Relaxed structures: Ia-3 Sc2O3(110) on Pmc21 ScAlN2(010) [wurtzite (10-10)]

1 cell of Sc2O3(110) on 4 of ScAlN2(010), with [1-11] along [20-1]; the film is strained by +0.3% and −4.5% in the plane and +1.8% along its normal. The learned potential PET-MAD placed the film on the substrate, for up to three pairs of terminations. DFT then relaxed up to 6 Å on each side of the interface, with the rest of the substrate held and the rest of the film rigid, and the same atoms of each slab alone.

The interface (32 Al, 64 N, 72 O and 80 Sc atoms), relaxed in r2SCAN+rVV10:
248
Lattice="6.6435 4.9339 0 -6.6435 4.9339 0 0 0 57.6" pbc="T T F"
N -3.328 2.862 7.295
N -0.006 2.862 7.295
N 3.315 2.862 7.295
Sc -3.328 4.903 7.27
Sc -0.006 4.903 7.27
Sc 3.316 4.903 7.27
N -0.006 7.796 7.295
Sc -0.006 9.837 7.27
Al -1.667 2.433 8.132
Al 1.654 2.433 8.132
Al -1.668 7.367 8.132
Al 1.654 7.367 8.132
N -4.989 5.445 8.277
N -1.667 5.445 8.277
N 1.654 5.445 8.277
N 4.976 5.445 8.277
N -1.666 2.97 9.947
N 1.655 2.97 9.947
N -1.666 7.904 9.947
N 1.655 7.904 9.947
Al -4.988 4.844 10.066
Al -1.666 4.844 10.066
Al 1.656 4.844 10.066
Al 4.978 4.844 10.066
N -0.005 0.309 10.972
Sc -3.325 2.473 11.019
Sc -0.004 2.473 11.019
Sc 3.318 2.473 11.019
N -3.326 5.243 10.972
N -0.005 5.243 10.972
N 3.317 5.243 10.972
Sc -0.004 7.407 11.019
Sc 0 0.003 13.088
N -3.322 2.775 13.136
N 0 2.775 13.136
N 3.322 2.775 13.136
Sc -3.322 4.937 13.088
Sc 0 4.937 13.088
Sc 3.322 4.937 13.088
N 0 7.709 13.136
Al -1.661 2.375 14.063
Al 1.661 2.375 14.063
Al -1.661 7.309 14.063
Al 1.661 7.309 14.063
N -4.983 5.431 14.182
N -1.661 5.431 14.182
N 1.661 5.431 14.182
N 4.983 5.431 14.182
N -1.661 2.964 15.834
N 1.661 2.964 15.834
N -1.661 7.897 15.834
N 1.661 7.897 15.834
Al -4.983 4.842 15.953
Al -1.661 4.842 15.953
Al 1.661 4.842 15.953
Al 4.983 4.842 15.953
N 0 0.308 16.88
Sc -3.322 2.47 16.928
Sc 0 2.47 16.928
Sc 3.322 2.47 16.928
N -3.322 5.242 16.88
N 0 5.242 16.88
N 3.322 5.242 16.88
Sc 0 7.404 16.928
Sc 0 0.003 19.003
Sc -3.322 4.937 19.003
Sc 0 4.937 19.003
Sc 3.322 4.937 19.003
N -3.322 2.775 19.051
N 0 2.775 19.051
N 3.322 2.775 19.051
N 0 7.709 19.051
Al -1.661 2.375 19.978
Al 1.661 2.375 19.978
Al -1.661 7.309 19.978
Al 1.661 7.309 19.978
N -4.983 5.431 20.097
N -1.661 5.431 20.097
N 1.661 5.431 20.097
N 4.983 5.431 20.097
N -1.661 2.964 21.75
N 1.661 2.964 21.75
N -1.661 7.897 21.75
N 1.661 7.897 21.75
Al -4.983 4.842 21.869
Al -1.661 4.842 21.869
Al 1.661 4.842 21.869
Al 4.983 4.842 21.869
N 0 0.308 22.796
Sc -3.322 2.47 22.844
Sc 0 2.47 22.844
Sc 3.322 2.47 22.844
N -3.322 5.242 22.796
N 0 5.242 22.796
N 3.322 5.242 22.796
Sc 0 7.404 22.844
Sc -6.611 4.94 24.91
Sc -3.304 4.934 24.913
Sc 0.015 4.927 24.895
Sc 3.352 4.934 24.903
N -3.301 2.79 24.963
N 0.007 2.782 24.965
N 3.328 2.767 24.966
N 0.022 7.713 24.952
Al -1.656 2.409 25.929
Al 1.649 2.354 25.896
Al -1.635 7.281 25.857
Al 1.687 7.325 25.893
N -4.95 5.41 26.019
N -1.636 5.396 26.006
N 1.679 5.44 25.95
N 5.018 5.467 25.962
N -1.622 7.903 27.593
N 1.554 2.94 27.67
Al 1.646 4.824 27.685
Al 5.052 4.854 27.699
N 1.732 7.892 27.683
N -1.715 2.95 27.767
Al -4.889 4.871 27.825
Al -1.634 4.886 27.807
N 3.364 5.089 28.552
N 0.065 0.34 28.675
Sc 3.283 2.623 28.718
N -3.234 5.431 28.73
N 0.068 5.397 28.653
Sc -0.031 7.576 28.765
Sc -0.113 2.468 28.891
Sc 3.206 7.173 28.886
O -4.832 3.839 30.48
O -1.308 8.259 30.45
O 1.982 3.379 30.607
Sc 0.594 4.937 30.595
O -1.113 3.822 30.696
Sc -2.999 4.747 30.714
Sc 3.663 4.767 30.711
O 2.267 6.214 30.735
O -1.597 1.252 30.764
Sc -6.557 4.945 30.837
O -2.949 6.221 32.038
O 0.107 6.065 32.212
Sc 1.761 7.505 32.188
O 0.517 1.566 32.264
Sc -1.328 2.531 32.342
Sc -1.355 7.509 32.428
O -3.14 3.549 32.514
Sc 2.201 2.583 32.639
O 3.793 3.981 32.681
O 0.221 8.795 32.727
Sc -2.771 5.016 33.922
O -1.573 1.209 33.975
O 2.069 6.575 34.038
Sc 0.316 0.427 34.149
O -1.012 3.849 34.054
Sc 0.313 5.397 34.199
O 1.665 3.851 34.259
O -4.423 6.15 34.319
O -1.454 6.566 34.348
Sc 3.421 5.031 34.438
O 0.374 8.789 35.59
Sc -1.557 2.603 35.655
O -3.159 3.999 35.67
Sc 1.985 2.565 35.926
O 3.811 3.55 35.852
Sc 1.984 7.499 35.925
O 0.156 1.582 36.001
O 0.483 6.067 36.179
Sc -1.117 7.465 36.196
O 3.593 6.211 36.259
Sc -6.102 5.034 37.427
O -1.254 3.488 37.541
O 1.75 3.92 37.517
O -4.351 6.21 37.58
Sc -2.998 4.66 37.697
Sc 3.645 4.716 37.697
O -1.643 6.206 37.815
O 1.897 8.42 37.854
O -1.104 8.854 37.876
Sc 0.106 5.037 37.966
O 3.698 6.214 39.135
O 0.163 1.129 39.215
Sc 1.765 2.531 39.197
O 0.493 6.518 39.395
Sc -1.336 2.566 39.468
O 3.475 3.55 39.545
Sc -1.336 7.504 39.47
O -2.836 4.005 39.722
Sc 2.207 7.535 39.741
O 0.27 3.854 39.803
Sc 3.862 5.032 40.971
O 2.073 1.646 41.084
O -1.571 6.147 41.061
O -1.031 8.795 41.124
Sc 0.323 0.471 41.241
Sc 0.324 5.352 41.24
O -1.422 1.645 41.396
O -4.966 3.857 41.358
O 2.218 6.148 41.42
Sc -3.216 5.031 41.509
O 0.374 3.855 42.678
Sc -1.557 7.536 42.742
O 3.485 3.999 42.757
O -2.832 3.55 42.94
Sc 1.984 2.566 43.012
Sc 1.985 7.499 43.014
O 0.156 6.516 43.088
O 0.483 1.133 43.266
Sc -1.117 2.532 43.284
O -3.05 6.211 43.347
Sc 0.542 5.034 44.515
O -4.893 3.92 44.605
O -1.254 8.422 44.629
O 2.292 6.21 44.667
Sc -2.998 4.716 44.784
Sc 3.646 4.66 44.785
O -1.643 1.272 44.902
O 1.897 3.486 44.941
O -1.104 3.921 44.964
Sc 0.106 0.104 45.053
O -2.97 6.212 46.195
O 0.153 6.071 46.275
Sc 1.755 7.46 46.262
O 0.493 1.577 46.484
Sc -1.329 2.555 46.527
Sc -1.345 7.51 46.51
O -3.171 3.533 46.604
Sc 2.218 2.601 46.776
O 3.814 3.999 46.822
O 0.27 8.797 46.898
Sc -2.791 4.97 48.041
O -1.015 3.859 48.129
O 2.086 6.527 48.114
O -1.566 1.191 48.166
Sc 0.316 5.39 48.309
Sc 0.316 0.416 48.397
O 1.71 3.858 48.447
O -1.457 6.581 48.394
O -4.428 6.146 48.488
Sc 3.467 4.996 48.756
Sc -1.621 2.554 49.726
O -3.175 3.952 49.741
O 0.341 8.791 49.756
Sc 1.974 2.55 49.909
Sc 2.004 7.465 49.909
Sc -1.053 7.492 50.103
O 0.176 1.887 50.209
O 3.771 3.41 50.196
O 0.402 6.117 50.257
O 3.553 6.279 50.347

The strained slab of Ia-3 Sc2O3(110) alone (72 O and 48 Sc atoms), relaxed in r2SCAN+rVV10:
120
Lattice="6.6435 4.9339 0 -6.6435 4.9339 0 0 0 33.6" pbc="T T F"
O -4.855 4.127 6.838
O -1.171 4.003 7.038
Sc 0.614 4.915 7.01
O 2.214 6.128 6.95
O -1.332 8.373 6.959
Sc 3.67 4.646 7.228
Sc -3.024 4.68 7.221
O 1.893 3.504 7.307
O 5.019 6.088 7.306
Sc -6.592 4.911 7.411
Sc 1.787 7.436 8.432
O -2.943 6.203 8.465
O 0.156 6.025 8.604
Sc -1.28 2.536 8.685
O 0.521 1.546 8.761
Sc -1.333 7.48 8.806
O -3.142 3.531 8.86
Sc 2.203 2.58 9.123
O 0.277 8.752 9.14
O 3.832 3.962 9.152
Sc -2.748 5.01 10.34
O -1.562 1.232 10.388
O -1.006 3.857 10.445
O 2.089 6.592 10.395
Sc 0.324 0.426 10.584
Sc 0.339 5.402 10.607
O 1.678 3.859 10.714
O -4.401 6.131 10.77
O -1.433 6.555 10.756
Sc 3.442 5.055 10.862
O 0.395 8.789 12.002
Sc -1.536 2.603 12.067
O -3.138 4 12.082
Sc 2.005 2.566 12.339
O 3.831 3.551 12.265
Sc 2.005 7.5 12.337
O 0.176 1.583 12.413
O 0.503 6.067 12.591
Sc -1.097 7.466 12.608
O 3.614 6.212 12.672
Sc -6.081 5.035 13.839
O 1.771 3.921 13.93
O -1.233 3.489 13.954
O -4.331 6.21 13.992
Sc -2.977 4.661 14.11
Sc 3.665 4.717 14.109
O -1.622 6.207 14.227
O 1.917 8.421 14.266
O -1.083 8.855 14.288
Sc 0.126 5.038 14.378
O 3.718 6.214 15.547
O 0.184 1.13 15.627
Sc 1.785 2.532 15.609
O 0.513 6.519 15.807
Sc -1.315 2.567 15.88
Sc -1.316 7.505 15.882
O 3.495 3.551 15.957
O -2.816 4.006 16.135
O 0.291 3.855 16.215
Sc 2.227 7.536 16.154
Sc 3.882 5.032 17.384
O 2.094 1.647 17.496
O -1.551 6.148 17.474
O -1.011 8.796 17.537
Sc 0.344 0.472 17.654
Sc 0.344 5.353 17.652
O -1.402 1.646 17.809
O -4.946 3.858 17.771
O 2.239 6.149 17.833
Sc -3.195 5.031 17.922
O 0.395 3.855 19.09
O 3.505 4 19.17
Sc -1.536 7.537 19.155
Sc 2.005 2.566 19.425
O -2.812 3.551 19.352
Sc 2.005 7.5 19.426
O 0.176 6.517 19.501
O 0.503 1.133 19.679
Sc -1.097 2.532 19.696
O -3.03 6.212 19.759
Sc 0.562 5.035 20.927
O -4.872 3.921 21.017
O -1.233 8.423 21.041
O 2.313 6.21 21.079
Sc -2.978 4.717 21.197
Sc 3.666 4.661 21.197
O -1.623 1.273 21.315
O 1.917 3.487 21.354
O -1.083 3.921 21.376
Sc 0.126 0.104 21.466
O -2.95 6.213 22.607
O 0.173 6.072 22.688
Sc 1.775 7.461 22.675
O 0.514 1.578 22.897
Sc -1.309 2.556 22.94
Sc -1.324 7.511 22.923
O -3.151 3.534 23.016
Sc 2.239 2.602 23.189
O 3.835 4 23.234
O 0.29 8.797 23.311
O -0.994 3.86 24.541
Sc -2.77 4.971 24.453
O 2.107 6.528 24.527
O -1.546 1.192 24.578
Sc 0.337 5.391 24.722
Sc 0.337 0.417 24.809
O -1.436 6.581 24.807
O 1.73 3.859 24.86
O -4.407 6.147 24.901
Sc 3.488 4.997 25.169
Sc -1.6 2.555 26.138
O -3.154 3.953 26.154
O 0.362 8.792 26.169
Sc 1.995 2.551 26.321
Sc 2.025 7.466 26.321
Sc -1.033 7.492 26.516
O 0.196 1.888 26.621
O 3.792 3.411 26.609
O 0.422 6.117 26.67
O 3.573 6.28 26.76

The interface (32 Al, 64 N, 72 O and 80 Sc atoms), relaxed in r2SCAN+rVV10:
248
Lattice="6.6435 4.9339 0 -6.6435 4.9339 0 0 0 57.6" pbc="T T F"
N -3.328 2.862 7.305
N -0.006 2.862 7.305
N 3.315 2.862 7.305
Sc -3.328 4.903 7.279
Sc -0.006 4.903 7.279
Sc 3.316 4.903 7.279
N -0.006 7.796 7.305
Sc -0.006 9.837 7.279
Al -1.667 2.433 8.142
Al 1.654 2.433 8.142
Al -1.668 7.367 8.142
Al 1.654 7.367 8.142
N -4.989 5.445 8.287
N -1.667 5.445 8.287
N 1.654 5.445 8.287
N 4.976 5.445 8.287
N -1.666 2.97 9.956
N 1.655 2.97 9.956
N -1.666 7.904 9.956
N 1.655 7.904 9.956
Al -4.988 4.844 10.076
Al -1.666 4.844 10.076
Al 1.656 4.844 10.076
Al 4.978 4.844 10.076
N -0.005 0.309 10.981
Sc -3.325 2.473 11.028
Sc -0.004 2.473 11.028
Sc 3.318 2.473 11.028
N -3.326 5.243 10.981
N -0.005 5.243 10.981
N 3.317 5.243 10.981
Sc -0.004 7.407 11.028
Sc 0 0.003 13.097
N -3.322 2.775 13.145
N 0 2.775 13.145
N 3.322 2.775 13.145
Sc -3.322 4.937 13.097
Sc 0 4.937 13.097
Sc 3.322 4.937 13.097
N 0 7.709 13.145
Al -1.661 2.375 14.072
Al 1.661 2.375 14.072
Al -1.661 7.309 14.072
Al 1.661 7.309 14.072
N -4.983 5.431 14.191
N -1.661 5.431 14.191
N 1.661 5.431 14.191
N 4.983 5.431 14.191
N -1.661 2.964 15.844
N 1.661 2.964 15.844
N -1.661 7.897 15.844
N 1.661 7.897 15.844
Al -4.983 4.842 15.962
Al -1.661 4.842 15.962
Al 1.661 4.842 15.962
Al 4.983 4.842 15.962
N 0 0.308 16.89
Sc -3.322 2.47 16.937
Sc 0 2.47 16.937
Sc 3.322 2.47 16.937
N -3.322 5.242 16.89
N 0 5.242 16.89
N 3.322 5.242 16.89
Sc 0 7.404 16.937
Sc 0 0.003 19.013
Sc -3.322 4.937 19.013
Sc 0 4.937 19.013
Sc 3.322 4.937 19.013
N -3.322 2.775 19.061
N 0 2.775 19.061
N 3.322 2.775 19.061
N 0 7.709 19.061
Al -1.661 2.375 19.988
Al 1.661 2.375 19.988
Al -1.661 7.309 19.988
Al 1.661 7.309 19.988
N -4.983 5.431 20.107
N -1.661 5.431 20.107
N 1.661 5.431 20.107
N 4.983 5.431 20.107
N -1.661 2.964 21.759
N 1.661 2.964 21.759
N -1.661 7.897 21.759
N 1.661 7.897 21.759
Al -4.983 4.842 21.878
Al -1.661 4.842 21.878
Al 1.661 4.842 21.878
Al 4.983 4.842 21.878
N 0 0.308 22.805
N -3.322 5.242 22.805
N 0 5.242 22.805
N 3.322 5.242 22.805
Sc -3.322 2.47 22.853
Sc 0 2.47 22.853
Sc 3.322 2.47 22.853
Sc 0 7.404 22.853
Sc -0.007 0.009 24.916
Sc -3.314 4.93 24.911
Sc 0.004 4.927 24.918
Sc 3.324 4.938 24.923
N -3.307 2.773 24.975
N 0.008 2.788 24.986
N 3.328 2.786 24.963
N -0.002 7.704 24.955
Al -1.636 2.397 25.938
Al 1.678 2.406 25.923
Al -1.666 7.294 25.876
Al 1.659 7.271 25.85
N -1.653 5.41 26.008
N 1.658 5.39 26.025
N -4.978 5.462 25.952
N 4.977 5.456 25.999
N -1.697 7.916 27.627
N 1.663 7.895 27.581
N 1.701 2.938 27.748
Al -4.972 4.852 27.688
N -1.583 2.949 27.773
Al -1.63 4.862 27.796
Al 1.636 4.86 27.844
Al 4.938 4.89 27.767
N 0.008 0.281 28.6
N -3.342 5.21 28.623
Sc -3.374 2.509 28.736
N 3.287 5.35 28.703
N -0.023 5.397 28.726
Sc 0.028 7.579 28.753
Sc 0.113 2.376 28.885
Sc -3.193 7.461 28.873
O 1.501 8.229 30.403
O -1.727 8.508 30.355
O 1.632 3.983 30.631
Sc -3.754 4.998 30.66
Sc 6.442 4.962 30.729
Sc -0.142 5.027 30.825
O 1.395 1.342 30.918
O -1.622 1.488 30.865
Sc 3.405 4.957 30.876
O -2.025 5.945 30.938
Sc -1.598 7.419 32.233
O -0.409 3.588 32.262
Sc 1.506 2.813 32.395
O -3.365 3.958 32.373
O 0.183 6.234 32.403
O 2.888 6.196 32.541
Sc 1.548 7.736 32.477
O 3.406 3.582 32.614
O -0.183 8.937 32.608
Sc -2.011 2.418 32.709
O 1.588 1.271 33.853
Sc -0.377 4.942 33.986
O -1.97 6.355 33.999
O 5.015 5.887 34.14
Sc 3.175 4.916 34.207
O 1.344 3.929 34.281
Sc -3.458 4.915 34.255
Sc -6.546 4.89 34.492
O 1.695 8.421 34.501
O -1.843 3.62 34.567
Sc 1.737 2.453 35.714
O -0.052 5.838 35.827
O 2.947 6.272 35.804
O 3.487 3.624 35.867
Sc -1.802 2.133 35.983
Sc -1.802 7.014 35.984
O -3.548 5.84 36.139
O -0.448 8.562 36.101
O 0.093 1.337 36.163
Sc 1.303 7.388 36.252
O -1.751 3.63 37.421
O 1.359 3.486 37.501
Sc 2.961 4.883 37.485
O -4.958 3.935 37.683
Sc -0.141 4.92 37.755
Sc 6.503 4.92 37.757
O 4.674 5.903 37.831
Sc -3.242 4.953 38.027
O -1.643 6.352 38.009
O 1.468 6.208 38.09
Sc -1.584 2.451 39.258
O -0.375 8.499 39.348
O 0.167 1.276 39.41
O 3.264 3.997 39.372
Sc 1.52 2.825 39.528
Sc 1.52 7.703 39.527
O -3.768 6.213 39.645
O -3.229 3.564 39.707
O -0.229 3.999 39.684
Sc -2.019 7.381 39.797
Sc 6.283 4.954 41.028
O 1.572 6.205 40.965
O 4.681 6.356 41.045
O -1.632 5.901 41.226
Sc -3.461 4.915 41.3
Sc 3.182 4.919 41.298
O -5.294 3.935 41.376
O 1.682 3.48 41.553
O 4.789 3.631 41.633
Sc 0.081 4.883 41.572
Sc 1.737 7.387 42.802
O -0.052 0.905 42.914
O -3.696 6.272 42.892
O -3.157 3.624 42.955
Sc -1.802 2.08 43.072
Sc -1.802 7.067 43.071
O -0.448 3.628 43.189
O 3.096 5.84 43.227
Sc 1.303 2.454 43.34
O 0.093 6.271 43.251
O -1.751 8.564 44.508
Sc -3.682 4.883 44.573
O 1.359 8.419 44.588
O 1.686 3.935 44.77
Sc -0.14 4.92 44.844
Sc 6.503 4.92 44.843
O -1.969 5.903 44.919
O -1.643 1.418 45.097
Sc 3.401 4.953 45.114
O 1.468 1.274 45.178
Sc -1.579 7.409 46.314
O -0.379 3.552 46.407
O -3.349 3.968 46.423
O 0.184 6.213 46.462
Sc 1.538 2.776 46.594
Sc 1.526 7.753 46.568
O 2.873 6.208 46.737
Sc -2.029 2.429 46.835
O 3.423 3.583 46.789
O -0.223 8.939 46.787
O 1.577 1.232 48.038
O -1.968 6.312 48.022
Sc -0.335 4.935 48.055
O 5.007 5.882 48.318
O 1.341 3.893 48.417
Sc -3.448 4.895 48.372
Sc 3.147 4.881 48.491
O 1.709 8.372 48.577
O -1.833 3.622 48.71
Sc 0.074 9.785 48.755
Sc 1.812 2.323 49.767
O 3.481 3.509 49.883
O -0.033 5.847 49.871
Sc -1.805 7.008 49.934
Sc -1.757 2.104 49.963
O 3.038 6.347 50.149
O -3.45 5.794 50.212
Sc 1.251 7.257 50.163
O -0.351 8.472 50.229
O 0.071 1.543 50.342

The strained slab of Ia-3 Sc2O3(110) alone (72 O and 48 Sc atoms), relaxed in r2SCAN+rVV10:
120
Lattice="6.6435 4.9339 0 -6.6435 4.9339 0 0 0 33.6" pbc="T T F"
O 4.941 3.697 6.827
O 1.44 8.473 6.913
O 1.671 4.259 6.968
O -1.929 5.765 6.999
Sc -3.744 4.91 7.069
Sc -0.126 4.915 7.276
Sc 6.487 4.886 7.256
O 1.514 1.272 7.447
O -1.615 1.371 7.449
Sc 3.469 4.912 7.454
Sc -1.619 7.355 8.427
O -0.373 3.574 8.692
O 0.136 6.217 8.741
Sc 1.525 2.775 8.795
O -3.353 4.006 8.786
Sc 1.529 7.751 8.867
O 3.413 3.55 9.013
Sc -2.014 2.397 9.141
O 2.858 6.216 9.051
O -0.237 8.89 9.061
O 1.574 1.288 10.289
Sc -0.377 4.961 10.402
O -1.974 6.357 10.364
O 5.015 5.887 10.58
O 1.351 3.938 10.698
Sc -3.455 4.933 10.674
Sc 3.175 4.911 10.652
Sc -6.553 4.884 10.918
O 1.692 8.427 10.909
O -1.835 3.635 10.989
Sc 1.736 2.459 12.132
O -0.052 5.844 12.244
O 2.947 6.277 12.222
O 3.486 3.629 12.285
Sc -1.802 2.138 12.401
Sc -1.803 7.019 12.402
O -0.448 8.568 12.519
O 0.092 1.343 12.581
O -3.548 5.845 12.557
Sc 1.302 7.394 12.67
O -1.751 3.636 13.838
O 1.359 3.491 13.918
Sc 2.961 4.888 13.903
O -4.958 3.94 14.101
Sc -0.141 4.925 14.173
Sc 6.503 4.926 14.174
O 4.674 5.908 14.249
Sc -3.243 4.959 14.444
O -1.643 6.358 14.427
O 1.468 6.213 14.508
Sc -1.584 2.456 15.675
O 0.166 1.281 15.828
O 3.264 4.002 15.789
O -0.375 8.505 15.766
Sc 1.52 2.83 15.945
Sc 1.519 7.709 15.945
O -3.23 3.57 16.124
O -0.229 4.004 16.102
O -3.769 6.218 16.063
Sc -2.02 7.387 16.214
Sc 6.282 4.96 17.445
O 1.572 6.211 17.383
O 4.681 6.361 17.463
O -1.633 5.906 17.643
Sc -3.462 4.921 17.718
Sc 3.182 4.924 17.716
O -5.294 3.94 17.793
O 1.681 3.485 17.971
Sc 0.081 4.889 17.989
O 4.788 3.637 18.051
Sc 1.736 7.393 19.219
O -0.052 0.91 19.332
O -3.697 6.277 19.31
O -3.157 3.629 19.372
Sc -1.803 2.085 19.489
Sc -1.802 7.072 19.488
O -0.448 3.634 19.606
O 3.095 5.845 19.645
O 0.092 6.277 19.669
Sc 1.302 2.46 19.758
O 4.892 3.636 20.926
Sc -3.682 4.888 20.99
O 1.359 8.425 21.006
O 1.685 3.94 21.188
Sc -0.141 4.926 21.262
Sc 6.502 4.925 21.261
O -1.97 5.908 21.337
O -1.643 1.424 21.515
Sc 3.401 4.959 21.532
O 1.468 1.279 21.595
Sc -1.579 7.414 22.732
O -0.379 3.557 22.825
O -3.35 3.974 22.841
O 0.183 6.218 22.879
Sc 1.538 2.781 23.011
Sc 1.526 7.758 22.986
O 3.423 3.589 23.207
O 2.873 6.213 23.155
O -0.224 8.945 23.204
Sc -2.029 2.434 23.253
O -1.968 6.318 24.439
O 1.576 1.237 24.455
Sc -0.335 4.941 24.472
O 5.006 5.888 24.736
O 1.34 3.898 24.835
Sc -3.448 4.901 24.79
Sc 3.147 4.887 24.909
O 1.709 8.377 24.994
O -1.833 3.628 25.128
Sc 0.073 9.79 25.172
Sc 1.812 2.328 26.185
O 3.48 3.514 26.3
O -0.033 5.853 26.288
Sc -1.758 2.109 26.38
Sc -1.806 7.013 26.352
O -3.45 5.799 26.629
O 3.038 6.353 26.567
Sc 1.251 7.263 26.581
O -0.351 8.477 26.646
O 0.07 1.549 26.76
